Relaxed structures from a DFT study of the reaction Mg(C5H5)2(g) → MgC5H5* + C5H5* (dissociative adsorption; MgC5H5 goes to the N atom and C5H5 to the In atom) at two bonded surface atoms (bare In and bare N) on clean InN(10-10)

They can include metastable forms and reference structures, such as a clean host or a free molecule. Learned potentials proposed many of the starting structures, and made any amorphous part.

A slab (C10H26In48MgN48), relaxed in r2SCAN+rVV10 with the first 48 atoms held:
133
Lattice="14.1508 0 0 0 11.4112 0 0 0 25" pbc="T T F"
H 0 5.147 6
H 3.538 5.147 6
H 7.075 5.147 6
H 10.613 5.147 6
H 0 10.852 6
H 3.538 10.852 6
H 7.075 10.852 6
H 10.613 10.852 6
H 0 2.487 6.701
H 3.538 2.487 6.701
H 7.075 2.487 6.701
H 10.613 2.487 6.701
H 0 8.193 6.701
H 3.538 8.193 6.701
H 7.075 8.193 6.701
H 10.613 8.193 6.701
In 0 0 7.658
In 3.538 0 7.658
In 7.075 0 7.658
In 10.613 0 7.658
N 0 2.165 7.658
N 3.538 2.165 7.658
N 7.075 2.165 7.658
N 10.613 2.165 7.658
In 0 5.706 7.658
In 3.538 5.706 7.658
In 7.075 5.706 7.658
In 10.613 5.706 7.658
N 0 7.87 7.658
N 3.538 7.87 7.658
N 7.075 7.87 7.658
N 10.613 7.87 7.658
In 1.769 2.853 8.68
In 5.307 2.853 8.68
In 8.844 2.853 8.68
In 12.382 2.853 8.68
N 1.769 5.018 8.68
N 5.307 5.018 8.68
N 8.844 5.018 8.68
N 12.382 5.018 8.68
In 1.769 8.558 8.68
In 5.307 8.558 8.68
In 8.844 8.558 8.68
In 12.382 8.558 8.68
N 1.769 10.723 8.68
N 5.307 10.723 8.68
N 8.844 10.723 8.68
N 12.382 10.723 8.68
N 1.782 2.142 10.718
N 5.279 2.123 10.683
N 8.872 2.123 10.683
N 12.369 2.142 10.718
In 5.263 5.679 10.699
In 8.888 5.679 10.699
N 1.785 7.835 10.718
N 5.303 7.846 10.704
N 8.848 7.846 10.704
N 12.366 7.835 10.718
In 1.769 11.363 10.739
In 5.285 11.36 10.726
In 8.865 11.36 10.726
In 12.382 11.363 10.739
In 1.78 5.653 10.762
In 12.371 5.653 10.762
In 7.075 2.804 11.635
N 7.075 4.956 11.585
In 0 2.844 11.701
In 3.556 2.851 11.733
In 10.595 2.851 11.733
In 0 8.545 11.7
In 7.076 8.584 11.695
N 7.075 10.72 11.707
N 0 5.001 11.792
N 3.562 5.012 11.836
N 10.589 5.012 11.835
In 3.557 8.543 11.751
In 10.594 8.543 11.751
N 0 10.703 11.768
N 3.529 10.699 11.769
N 10.622 10.7 11.769
In 7.074 5.697 13.544
N 7.075 2.124 13.652
N 7.075 7.828 13.729
N 0 2.119 13.792
N 3.576 2.144 13.827
N 10.576 2.144 13.827
N 0 7.822 13.795
N 3.592 7.812 13.849
N 10.559 7.812 13.849
In 7.075 11.371 13.799
In 0 5.667 13.913
In 0 11.364 13.887
In 3.559 11.374 13.877
In 10.592 11.374 13.876
In 3.622 5.656 13.971
In 10.53 5.657 13.971
In 1.79 8.697 14.545
In 12.36 8.697 14.544
In 1.778 2.997 14.551
In 12.374 2.997 14.551
In 5.382 2.895 14.673
In 8.768 2.898 14.671
In 5.369 8.676 14.714
In 8.782 8.675 14.715
N 1.801 5.021 14.846
N 12.35 5.021 14.847
N 1.78 10.722 14.813
N 5.325 10.742 14.787
N 8.825 10.741 14.785
N 12.371 10.723 14.813
N 5.496 5.007 14.873
N 8.655 5.008 14.872
Mg 7.076 5.195 16.246
H 8.364 0.922 16.48
H 5.708 0.965 16.521
C 6.334 1.798 16.841
C 7.771 1.769 16.828
H 7.061 10.171 16.765
C 7.07 9.127 17.039
C 5.931 8.32 17.24
C 8.223 8.336 17.232
H 4.92 8.69 17.367
H 9.228 8.723 17.359
C 5.939 2.926 17.585
C 8.227 2.88 17.558
C 6.388 7.035 17.669
C 7.787 7.045 17.665
H 9.259 3.105 17.794
H 4.921 3.192 17.841
C 7.101 3.629 17.996
H 5.739 6.249 18.043
H 8.449 6.267 18.029
H 7.125 4.415 18.742

A slab (C10H26In48MgN48), relaxed in r2SCAN+rVV10 with the first 48 atoms held:
133
Lattice="14.1508 0 0 0 11.4112 0 0 0 25" pbc="T T F"
H 0 5.147 6
H 3.538 5.147 6
H 7.075 5.147 6
H 10.613 5.147 6
H 0 10.852 6
H 3.538 10.852 6
H 7.075 10.852 6
H 10.613 10.852 6
H 0 2.487 6.701
H 3.538 2.487 6.701
H 7.075 2.487 6.701
H 10.613 2.487 6.701
H 0 8.193 6.701
H 3.538 8.193 6.701
H 7.075 8.193 6.701
H 10.613 8.193 6.701
In 0 0 7.658
In 3.538 0 7.658
In 7.075 0 7.658
In 10.613 0 7.658
N 0 2.165 7.658
N 3.538 2.165 7.658
N 7.075 2.165 7.658
N 10.613 2.165 7.658
In 0 5.706 7.658
In 3.538 5.706 7.658
In 7.075 5.706 7.658
In 10.613 5.706 7.658
N 0 7.87 7.658
N 3.538 7.87 7.658
N 7.075 7.87 7.658
N 10.613 7.87 7.658
In 1.769 2.853 8.68
In 5.307 2.853 8.68
In 8.844 2.853 8.68
In 12.382 2.853 8.68
N 1.769 5.018 8.68
N 5.307 5.018 8.68
N 8.844 5.018 8.68
N 12.382 5.018 8.68
In 1.769 8.558 8.68
In 5.307 8.558 8.68
In 8.844 8.558 8.68
In 12.382 8.558 8.68
N 1.769 10.723 8.68
N 5.307 10.723 8.68
N 8.844 10.723 8.68
N 12.382 10.723 8.68
N 1.741 2.123 10.684
N 5.335 2.123 10.684
N 8.833 2.142 10.718
N 12.396 2.142 10.718
In 1.725 5.679 10.698
In 5.351 5.679 10.699
N 1.766 7.847 10.705
N 5.311 7.847 10.705
N 8.828 7.835 10.719
N 12.399 7.835 10.719
In 1.746 11.36 10.725
In 5.328 11.36 10.725
In 8.845 11.363 10.739
In 12.382 11.363 10.739
In 8.835 5.653 10.761
In 12.393 5.653 10.762
In 3.537 2.803 11.636
N 3.538 4.956 11.583
In 10.615 2.844 11.701
In 0.02 2.852 11.735
In 7.058 2.851 11.732
In 10.614 8.546 11.7
In 3.538 8.584 11.694
N 3.537 10.72 11.706
N 0.025 5.013 11.836
N 7.052 5.011 11.835
N 10.614 5.001 11.793
In 0.019 8.543 11.75
In 7.057 8.544 11.75
N 7.084 10.701 11.769
N 10.613 10.704 11.769
N 14.142 10.699 11.769
In 3.535 5.697 13.54
N 3.54 2.126 13.655
N 3.537 7.828 13.73
N 0.039 2.146 13.828
N 7.039 2.145 13.828
N 10.615 2.12 13.793
N 7.023 7.813 13.848
N 10.614 7.823 13.796
In 3.536 11.372 13.795
In 10.614 5.668 13.914
N 0.055 7.813 13.85
In 0.019 11.376 13.875
In 7.053 11.374 13.877
In 10.613 11.365 13.887
In 0.086 5.656 13.972
In 6.995 5.658 13.969
In 8.824 8.699 14.545
In 12.404 8.698 14.546
In 8.838 2.998 14.551
In 12.392 2.999 14.553
In 1.846 2.892 14.683
In 5.234 2.904 14.665
In 1.831 8.681 14.71
In 5.246 8.674 14.713
N 8.813 5.022 14.847
N 12.416 5.023 14.847
N 1.787 10.746 14.787
N 5.285 10.739 14.783
N 8.833 10.725 14.815
N 12.392 10.724 14.814
N 1.96 5.007 14.873
N 5.118 5.012 14.871
Mg 3.54 5.208 16.241
H 4.712 0.879 16.441
H 2.06 1.037 16.589
C 4.165 1.743 16.822
H 3.486 10.172 16.753
C 2.732 1.849 16.864
C 3.515 9.13 17.035
C 4.683 8.357 17.221
C 2.392 8.308 17.256
H 5.682 8.76 17.338
H 1.374 8.66 17.374
C 4.696 2.833 17.525
C 2.416 2.997 17.62
H 5.744 3.009 17.731
C 2.872 7.032 17.684
C 4.272 7.063 17.664
H 1.419 3.318 17.896
C 3.619 3.639 17.995
H 4.951 6.295 18.018
H 2.24 6.238 18.069
H 3.703 4.434 18.726
